Relaxed structures: Fm-3m PbF2(111) on C2/c Bi2Se3O10(100)

4 cells of PbF2(111) on 1 of Bi2Se3O10(100), with [1-21] along [010]; the film is strained by +2.8% and −3.7% in the plane and +0.7% along its normal. The learned potential PET-MAD placed the film on the substrate, for up to three pairs of terminations. DFT then relaxed up to 6 Å on each side of the interface, with the rest of the substrate held and the rest of the film rigid, and the same atoms of each slab alone.

The interface (12 Bi, 48 F, 60 O, 24 Pb and 18 Se atoms), relaxed in r2SCAN+rVV10:
162
Lattice="7.4169 0 0 0 8.0286 0 0 0 56" pbc="T T F"
O 2.731 4.581 6.548
O 4.825 6.294 7.071
Se 4.048 4.921 7.405
O 5.055 3.587 7.62
O 6.053 1.399 8.837
Se 0.421 3.93 8.96
Se 6.616 7.856 9.001
O 3.583 4.991 9.084
O 0.79 5.569 9.216
Bi 4.644 2.897 9.8
O 1.562 3.025 9.841
Bi 2.533 6.809 9.903
O 5.446 7.113 10.012
O 0.48 0.028 10.206
O 6.557 3.883 10.175
O 2.877 0.779 11.469
O 4.517 4.747 11.648
O 5.398 1.629 11.717
O 2.052 5.735 11.692
Bi 0.954 1.98 11.788
Bi 6.289 6.097 11.854
O 2.705 3.248 12.468
Se 4.204 0.907 12.657
Se 3.153 4.854 12.706
O 4.59 7.267 12.657
O 0.087 3.872 13.126
O 7.329 7.886 13.126
O 1.726 1.313 14.239
O 5.691 5.327 14.239
Se 6.581 3.958 14.498
Se 0.836 7.972 14.498
O 5.691 2.588 14.757
O 1.726 6.603 14.757
O 7.329 0.029 15.871
O 0.087 4.043 15.871
O 4.645 0.603 16.343
Se 3.155 2.959 16.287
O 2.772 4.617 16.343
Se 4.262 6.973 16.287
Bi 6.337 1.843 17.152
O 1.956 2.198 17.247
Bi 1.079 5.857 17.152
O 5.461 6.212 17.247
O 4.435 3.033 17.501
O 2.982 7.047 17.501
O 6.691 3.907 18.762
O 0.726 7.921 18.762
O 5.665 0.728 19.016
O 1.752 4.742 19.016
Bi 2.629 1.083 19.112
Bi 4.788 5.097 19.112
O 0.937 2.323 19.92
O 6.48 6.337 19.92
Se 0.554 3.981 19.977
Se 6.863 7.996 19.977
O 3.621 2.897 20.393
O 3.796 6.911 20.393
O 1.982 0.337 21.507
O 5.434 4.352 21.507
Se 4.545 2.982 21.765
Se 2.872 6.997 21.765
O 5.434 1.613 22.024
O 1.982 5.627 22.024
O 3.621 3.068 23.138
O 3.796 7.082 23.138
Se 0.611 2.099 23.546
Se 6.988 6.061 23.553
O 6.535 7.7 23.573
O 0.988 3.725 23.881
Bi 4.853 0.816 24.459
Bi 2.786 4.97 24.475
O 5.767 5.28 24.465
O 1.655 1.224 24.551
O 6.594 2.222 24.55
O 0.832 6.151 24.787
O 4.64 3.029 26.046
O 3.348 6.853 26.103
Bi 6.587 4.027 26.17
O 5.771 7.808 26.276
O 2.253 3.936 26.417
Bi 1.179 0.186 26.491
O 2.969 1.398 27.072
O 0.083 2.012 27.053
Se 3.388 3.035 27.309
Se 4.613 7.012 27.287
O 5.231 5.45 27.424
O 0.552 0.347 28.831
Se 0.054 1.954 28.823
O 5.903 2.382 29.001
O 1.21 3.088 29.093
F 3.74 7.691 30.67
F 3.713 3.723 30.817
F 0.136 5.696 30.79
F 0.022 1.71 30.897
Pb 4.887 1.712 31.531
Pb 5.114 5.704 31.522
Pb 1.379 7.647 31.533
Pb 1.393 3.781 31.594
F 6.234 3.701 32.436
F 6.277 7.687 32.427
F 2.586 1.668 32.459
F 2.657 5.762 32.455
F 4.982 1.685 34.049
F 4.996 5.706 33.958
F 1.26 7.691 34.026
F 1.284 3.707 34.139
Pb 6.257 3.691 34.931
Pb 6.263 7.708 34.911
Pb 2.547 1.682 34.961
Pb 2.548 5.707 34.973
F 0.112 1.684 35.817
F 3.821 3.691 35.817
F 0.112 5.698 35.817
F 3.821 7.705 35.817
F 2.523 1.684 37.511
F 6.232 3.691 37.511
F 2.523 5.699 37.511
F 6.232 7.706 37.511
Pb 0.08 1.683 38.38
Pb 3.788 3.69 38.38
Pb 0.08 5.697 38.38
Pb 3.788 7.705 38.38
F 5.057 1.684 39.244
F 1.349 3.691 39.244
F 5.057 5.698 39.244
F 1.349 7.705 39.244
F 0.051 1.684 40.938
F 3.76 3.691 40.938
F 0.051 5.699 40.938
F 3.76 7.706 40.938
Pb 5.024 1.683 41.807
Pb 1.316 3.69 41.807
Pb 5.024 5.697 41.807
Pb 1.316 7.705 41.807
F 2.585 1.684 42.67
F 6.293 3.691 42.67
F 2.585 5.698 42.67
F 6.293 7.705 42.67
F 4.996 1.684 44.365
F 1.287 3.691 44.365
F 4.996 5.699 44.365
F 1.287 7.706 44.365
Pb 2.559 1.685 45.251
Pb 6.267 3.692 45.251
Pb 2.559 5.699 45.251
Pb 6.267 7.706 45.251
F 0.119 1.684 46.188
F 3.828 3.692 46.188
F 0.119 5.699 46.188
F 3.828 7.706 46.188
F 2.51 1.686 47.716
F 6.218 3.693 47.716
F 2.51 5.7 47.716
F 6.218 7.707 47.716
Pb 0.073 1.683 48.658
Pb 3.782 3.69 48.658
Pb 0.073 5.697 48.658
Pb 3.782 7.704 48.658
F 5.027 1.685 49.348
F 1.318 3.692 49.348
F 5.027 5.699 49.348
F 1.318 7.706 49.348

The strained slab of Fm-3m PbF2(111) alone (48 F and 24 Pb atoms), relaxed in r2SCAN+rVV10:
72
Lattice="7.4169 0 0 0 8.0286 0 0 0 32" pbc="T T F"
F 0.085 1.657 6.787
F 3.795 3.663 6.784
F 0.085 5.671 6.786
F 3.793 7.678 6.789
Pb 5.04 1.656 7.468
Pb 1.331 3.663 7.468
Pb 5.04 5.67 7.469
Pb 1.331 7.678 7.469
F 2.605 1.657 8.394
F 6.313 3.664 8.395
F 2.604 5.671 8.395
F 6.313 7.678 8.394
F 4.987 1.657 9.914
F 1.278 3.665 9.914
F 4.986 5.669 9.916
F 1.277 7.679 9.915
Pb 2.555 1.657 10.853
Pb 6.264 3.664 10.854
Pb 2.554 5.672 10.854
Pb 6.263 7.678 10.853
F 0.116 1.657 11.727
F 3.825 3.664 11.727
F 0.116 5.671 11.727
F 3.825 7.678 11.727
F 2.527 1.658 13.421
F 6.236 3.665 13.421
F 2.527 5.672 13.421
F 6.236 7.679 13.421
Pb 0.083 1.656 14.29
Pb 3.792 3.664 14.29
Pb 0.083 5.671 14.29
Pb 3.792 7.678 14.29
F 5.061 1.657 15.154
F 1.352 3.664 15.154
F 5.061 5.671 15.154
F 1.352 7.678 15.154
F 0.055 1.658 16.848
F 3.763 3.665 16.848
F 0.055 5.672 16.848
F 3.763 7.679 16.848
Pb 5.028 1.656 17.717
Pb 1.32 3.664 17.717
Pb 5.028 5.671 17.717
Pb 1.32 7.678 17.717
F 2.588 1.657 18.58
F 6.297 3.664 18.58
F 2.588 5.671 18.58
F 6.297 7.678 18.58
F 5 1.658 20.275
F 1.291 3.665 20.275
F 5 5.672 20.275
F 1.291 7.679 20.275
Pb 2.563 1.658 21.161
Pb 6.271 3.665 21.161
Pb 2.563 5.672 21.161
Pb 6.271 7.679 21.161
F 0.123 1.658 22.098
F 3.831 3.665 22.098
F 0.123 5.672 22.098
F 3.831 7.679 22.098
F 2.514 1.659 23.626
F 6.222 3.666 23.626
F 2.514 5.673 23.626
F 6.222 7.68 23.626
Pb 0.077 1.656 24.568
Pb 3.785 3.663 24.568
Pb 0.077 5.67 24.568
Pb 3.785 7.677 24.568
F 5.031 1.658 25.258
F 1.322 3.665 25.258
F 5.031 5.673 25.258
F 1.322 7.68 25.258
